Relaxed crystal structures

ScHf2Ga3 (Amm2), relaxed in r2SCAN:
{"group": "Amm2", "cell": {"a": 3.779, "b": 3.96, "c": 30.257}, "sites": [["Sc", "2a", 0, 0, 0.0473], ["Sc", "2a", 0, 0, 0.3807], ["Hf", "2a", 0, 0, 0.7142], ["Hf", "2b", 0.5, 0, 0.9539], ["Hf", "2b", 0.5, 0, 0.6215], ["Hf", "2b", 0.5, 0, 0.2857], ["Ga", "2a", 0, 0, 0.1395], ["Ga", "2a", 0, 0, 0.4724], ["Ga", "2a", 0, 0, 0.8056], ["Ga", "2b", 0.5, 0, 0.8603], ["Ga", "2b", 0.5, 0, 0.5279], ["Ga", "2b", 0.5, 0, 0.1945]]}

ScHfN (P3m1), relaxed in PBEsol:
{"group": "P3m1", "cell": {"a": 3.192, "c": 5.233}, "sites": [["Sc", "1a", 0, 0, 0], ["Hf", "1b", "1/3", "2/3", 0.4682], ["N", "1c", "2/3", "1/3", 0.234]]}

ScHf3N (P3m1), relaxed in r2SCAN:
{"group": "P3m1", "cell": {"a": 3.2, "c": 10.326}, "sites": [["Sc", "1a", 0, 0, 0], ["N", "1c", "2/3", "1/3", 0.1183], ["Hf", "1b", "1/3", "2/3", 0.2443], ["Hf", "1a", 0, 0, 0.4942], ["Hf", "1b", "1/3", "2/3", 0.7316]]}
